Relaxed structures: Fm-3m CdO(100) on P212121 BaGeO3(001)

7 cells of CdO(100) on 3 of BaGeO3(001), with [013] along [110]; the film is strained by +3.1% and −1.7% in the plane and −0.3% along its normal. The learned potential PET-MAD placed the film on the substrate, for up to three pairs of terminations. DFT then relaxed up to 6 Å on each side of the interface, with the rest of the substrate held and the rest of the film rigid, and the same atoms of each slab alone.

The interface (18 Ba, 70 Cd, 18 Ge and 124 O atoms), relaxed in r2SCAN+rVV10:
230
Lattice="4.5937 5.7 0 -9.1875 5.7 0 0 0 53.76" pbc="T T F"
O -8.109 5.239 6.626
O -3.515 5.239 6.626
O 1.078 5.239 6.626
Ba -1.291 1.008 7.029
Ba -5.884 6.708 7.029
Ba -1.291 6.708 7.029
O -3.519 2.298 7.557
O 1.075 2.298 7.557
O -3.519 7.998 7.557
Ge -3.809 3.985 7.74
Ge 0.784 3.985 7.74
Ge -3.809 9.685 7.74
O -5.606 4.011 8.08
O -1.013 4.011 8.08
O -5.606 9.711 8.08
O -3.312 4.425 9.441
O 1.281 4.425 9.441
O -3.312 10.125 9.441
Ge -6.128 4.561 9.709
Ge -1.535 4.561 9.709
Ge 3.059 4.561 9.709
O -5.834 6.267 9.793
O -1.24 6.267 9.793
O 3.354 6.267 9.793
Ba 0.997 1.796 10.514
Ba -3.597 7.497 10.514
Ba 0.997 7.497 10.514
O -1.189 3.496 11.013
O -5.782 9.196 11.013
O -1.189 9.196 11.013
O -8.018 6.344 12.887
O -3.424 6.344 12.887
O 1.17 6.344 12.887
Ba -5.634 4.665 13.364
Ba -1.04 4.665 13.364
Ba 3.554 4.665 13.364
O -3.398 3.449 14.018
O 1.196 3.449 14.018
O -3.398 9.149 14.018
Ge -7.7 7.454 14.167
Ge -3.106 7.454 14.167
Ge 1.488 7.454 14.167
O -1.322 1.648 14.484
O -5.915 7.348 14.484
O -1.322 7.348 14.484
O -8.212 6.902 15.809
O -3.618 6.902 15.809
O 0.975 6.902 15.809
Ge -0.809 1.097 16.126
Ge -5.403 6.797 16.126
Ge -0.809 6.797 16.126
O -5.695 5.101 16.275
O -1.101 5.101 16.275
O 3.493 5.101 16.275
Ba -3.337 3.885 16.93
Ba 1.257 3.885 16.93
Ba -3.337 9.585 16.93
O -1.127 2.206 17.406
O -5.721 7.906 17.406
O -1.127 7.906 17.406
O -3.343 5.003 19.271
O -3.549 10.74 19.251
O 1.085 4.917 19.459
Ba -1.328 0.894 19.72
Ba -1.251 6.675 19.697
Ba -5.92 6.818 19.837
O -3.379 7.942 20.388
O -3.524 2.263 20.473
Ge -3.753 9.619 20.544
O 0.893 2.175 20.56
Ge -3.773 3.969 20.581
Ge 0.725 3.876 20.793
O -5.548 4.19 20.802
O -5.533 9.525 20.912
O -0.958 4.328 21.226
O -3.209 10.288 22.113
O -3.367 4.601 22.216
O 1.411 4.174 22.445
O 3.275 6.199 22.355
Ge 3.189 4.488 22.54
Ge -6.018 4.647 22.496
O -5.802 6.346 22.692
Ge -1.7 4.418 22.877
Ba 0.834 1.466 23.314
Ba 0.89 7.221 23.289
Ba -3.505 7.543 23.334
O -1.37 5.936 23.617
O -1.148 9.06 23.601
O -1.555 2.97 23.774
O -5.279 9.409 23.866
Cd -5.701 3.646 25.916
O 0.374 7.243 25.948
O -7.117 5.692 25.964
Cd -1.683 6.016 26.019
O -3.152 8.014 25.958
Cd -4.473 10.067 25.981
O -1.066 0.736 26.051
Cd -2.31 2.874 26.066
O -3.735 4.883 26.052
Cd 1.597 5.192 26.202
Cd -5.145 6.823 26.191
O -0.336 4.042 26.252
O -6.453 8.815 26.298
Cd 0.812 1.997 26.376
O -5.705 3.587 28.3
Cd -1.114 0.732 28.443
O -2.42 2.8 28.404
Cd -3.723 4.817 28.381
Cd -7.02 5.573 28.404
O -1.752 6.091 28.377
Cd 0.215 7.301 28.361
Cd -3.067 8.066 28.355
O -4.359 10.082 28.382
Cd -0.465 4.06 28.494
O 1.528 5.273 28.479
O -5.046 6.808 28.457
Cd -6.33 8.882 28.512
O 0.848 1.911 28.553
O -1.103 0.746 30.756
Cd 0.866 1.967 30.756
Cd -2.415 2.781 30.756
Cd -5.697 3.596 30.756
O -0.447 4.003 30.756
O -3.728 4.817 30.756
Cd 1.522 5.224 30.756
O -7.009 5.631 30.756
Cd -1.759 6.038 30.756
Cd -5.04 6.853 30.756
O 0.21 7.26 30.756
O -3.072 8.074 30.756
O -6.353 8.889 30.756
Cd -4.384 10.11 30.756
Cd -1.103 0.746 33.101
O 0.866 1.967 33.101
O -2.415 2.781 33.101
O -5.697 3.596 33.101
Cd -0.447 4.003 33.101
Cd -3.728 4.817 33.101
O 1.522 5.224 33.101
Cd -7.009 5.631 33.101
O -1.759 6.038 33.101
O -5.04 6.853 33.101
Cd 0.21 7.26 33.101
Cd -3.072 8.074 33.101
Cd -6.353 8.889 33.101
O -4.384 10.11 33.101
O -1.103 0.746 35.447
Cd 0.866 1.967 35.447
Cd -2.415 2.781 35.447
Cd -5.697 3.596 35.447
O -0.447 4.003 35.447
O -3.728 4.817 35.447
Cd 1.522 5.224 35.447
O -7.009 5.631 35.447
Cd -1.759 6.038 35.447
Cd -5.04 6.853 35.447
O 0.21 7.26 35.447
O -3.072 8.074 35.447
O -6.353 8.889 35.447
Cd -4.384 10.11 35.447
Cd -1.103 0.746 37.792
O 0.866 1.967 37.792
O -2.415 2.781 37.792
O -5.697 3.596 37.792
Cd -0.447 4.003 37.792
Cd -3.728 4.817 37.792
O 1.522 5.224 37.792
Cd -7.009 5.631 37.792
O -1.759 6.038 37.792
O -5.04 6.853 37.792
Cd 0.21 7.26 37.792
Cd -3.072 8.074 37.792
Cd -6.353 8.889 37.792
O -4.384 10.11 37.792
O -1.103 0.746 40.138
Cd 0.866 1.967 40.138
Cd -2.415 2.781 40.138
Cd -5.697 3.596 40.138
O -0.447 4.003 40.138
O -3.728 4.817 40.138
Cd 1.522 5.224 40.138
O -7.009 5.631 40.138
Cd -1.759 6.038 40.138
Cd -5.04 6.853 40.138
O 0.21 7.26 40.138
O -3.072 8.074 40.138
O -6.353 8.889 40.138
Cd -4.384 10.11 40.138
Cd -1.103 0.746 42.483
O 0.866 1.967 42.483
O -2.415 2.781 42.483
O -5.697 3.596 42.483
Cd -0.447 4.003 42.483
Cd -3.728 4.817 42.483
O 1.522 5.224 42.483
Cd -7.009 5.631 42.483
O -1.759 6.038 42.483
O -5.04 6.853 42.483
Cd 0.21 7.26 42.483
Cd -3.072 8.074 42.483
Cd -6.353 8.889 42.483
O -4.384 10.11 42.483
O -1.103 0.746 44.8
Cd 0.866 1.966 44.809
Cd -2.416 2.78 44.809
Cd -5.697 3.595 44.809
O -0.447 4.003 44.8
O -3.728 4.817 44.8
Cd 1.522 5.223 44.809
O -7.009 5.631 44.8
Cd -1.759 6.038 44.809
Cd -5.041 6.852 44.809
O 0.209 7.26 44.8
O -3.072 8.074 44.8
O -6.353 8.888 44.8
Cd -4.384 10.109 44.809
Cd -1.103 0.745 47.121
O 0.864 1.966 47.127
O -2.417 2.78 47.127
O -5.698 3.594 47.127
Cd -0.447 4.002 47.121
Cd -3.728 4.816 47.121
O 1.52 5.223 47.127
Cd -7.009 5.63 47.121
O -1.761 6.037 47.127
O -5.042 6.852 47.127
Cd 0.209 7.259 47.121
Cd -3.072 8.073 47.121
Cd -6.353 8.888 47.121
O -4.386 10.109 47.127

The strained slab of Fm-3m CdO(100) alone (70 Cd and 70 O atoms), relaxed in r2SCAN+rVV10:
140
Lattice="4.5937 5.7 0 -9.1875 5.7 0 0 0 34.56" pbc="T T F"
O -1.108 0.741 6.765
Cd 0.86 1.962 6.783
Cd -2.421 2.777 6.783
Cd -5.702 3.591 6.783
O -0.452 3.998 6.765
O -3.733 4.813 6.765
Cd 1.517 5.22 6.783
O -7.015 5.627 6.765
Cd -1.765 6.034 6.783
Cd -5.046 6.848 6.783
O 0.204 7.255 6.765
O -3.077 8.07 6.765
O -6.358 8.884 6.765
Cd -4.39 10.105 6.783
Cd -1.108 0.741 9.092
O 0.86 1.963 9.095
O -2.421 2.777 9.095
O -5.702 3.591 9.095
Cd -0.452 3.998 9.092
Cd -3.733 4.813 9.092
O 1.516 5.22 9.095
Cd -7.015 5.627 9.092
O -1.765 6.034 9.095
O -5.046 6.848 9.095
Cd 0.204 7.255 9.092
Cd -3.077 8.07 9.092
Cd -6.358 8.884 9.092
O -4.39 10.106 9.095
O -1.108 0.741 11.416
Cd 0.86 1.963 11.416
Cd -2.421 2.777 11.416
Cd -5.702 3.591 11.416
O -0.452 3.999 11.416
O -3.733 4.813 11.416
Cd 1.517 5.22 11.416
O -7.015 5.627 11.416
Cd -1.765 6.034 11.416
Cd -5.046 6.849 11.416
O 0.204 7.256 11.416
O -3.077 8.07 11.416
O -6.358 8.884 11.416
Cd -4.39 10.106 11.416
Cd -1.108 0.741 13.762
O 0.86 1.963 13.762
O -2.421 2.777 13.762
O -5.702 3.591 13.762
Cd -0.452 3.999 13.762
Cd -3.733 4.813 13.762
O 1.517 5.22 13.762
Cd -7.015 5.627 13.762
O -1.765 6.034 13.762
O -5.046 6.849 13.762
Cd 0.204 7.256 13.762
Cd -3.077 8.07 13.762
Cd -6.358 8.884 13.762
O -4.39 10.106 13.762
O -1.108 0.741 16.107
Cd 0.86 1.963 16.107
Cd -2.421 2.777 16.107
Cd -5.702 3.591 16.107
O -0.452 3.999 16.107
O -3.733 4.813 16.107
Cd 1.517 5.22 16.107
O -7.015 5.627 16.107
Cd -1.765 6.034 16.107
Cd -5.046 6.849 16.107
O 0.204 7.256 16.107
O -3.077 8.07 16.107
O -6.358 8.884 16.107
Cd -4.39 10.106 16.107
Cd -1.108 0.741 18.452
O 0.86 1.963 18.452
O -2.421 2.777 18.452
O -5.702 3.591 18.452
Cd -0.452 3.999 18.452
Cd -3.733 4.813 18.452
O 1.517 5.22 18.452
Cd -7.015 5.627 18.452
O -1.765 6.034 18.452
O -5.046 6.849 18.452
Cd 0.204 7.256 18.452
Cd -3.077 8.07 18.452
Cd -6.358 8.884 18.452
O -4.39 10.106 18.452
O -1.108 0.741 20.798
Cd 0.86 1.963 20.798
Cd -2.421 2.777 20.798
Cd -5.702 3.591 20.798
O -0.452 3.999 20.798
O -3.733 4.813 20.798
Cd 1.517 5.22 20.798
O -7.015 5.627 20.798
Cd -1.765 6.034 20.798
Cd -5.046 6.849 20.798
O 0.204 7.256 20.798
O -3.077 8.07 20.798
O -6.358 8.884 20.798
Cd -4.39 10.106 20.798
Cd -1.108 0.741 23.143
O 0.86 1.963 23.143
O -2.421 2.777 23.143
O -5.702 3.591 23.143
Cd -0.452 3.999 23.143
Cd -3.733 4.813 23.143
O 1.517 5.22 23.143
Cd -7.015 5.627 23.143
O -1.765 6.034 23.143
O -5.046 6.849 23.143
Cd 0.204 7.256 23.143
Cd -3.077 8.07 23.143
Cd -6.358 8.884 23.143
O -4.39 10.106 23.143
O -1.109 0.741 25.46
Cd 0.86 1.962 25.469
Cd -2.421 2.776 25.469
Cd -5.702 3.591 25.469
O -0.452 3.998 25.46
O -3.734 4.813 25.46
Cd 1.516 5.219 25.469
O -7.015 5.627 25.46
Cd -1.765 6.034 25.469
Cd -5.046 6.848 25.469
O 0.204 7.256 25.46
O -3.077 8.07 25.46
O -6.359 8.884 25.46
Cd -4.39 10.105 25.469
Cd -1.108 0.741 27.781
O 0.859 1.962 27.787
O -2.422 2.776 27.787
O -5.704 3.59 27.787
Cd -0.452 3.998 27.781
Cd -3.733 4.812 27.781
O 1.515 5.219 27.787
Cd -7.015 5.626 27.781
O -1.766 6.033 27.787
O -5.047 6.847 27.787
Cd 0.204 7.255 27.781
Cd -3.077 8.069 27.781
Cd -6.358 8.883 27.781
O -4.391 10.105 27.787
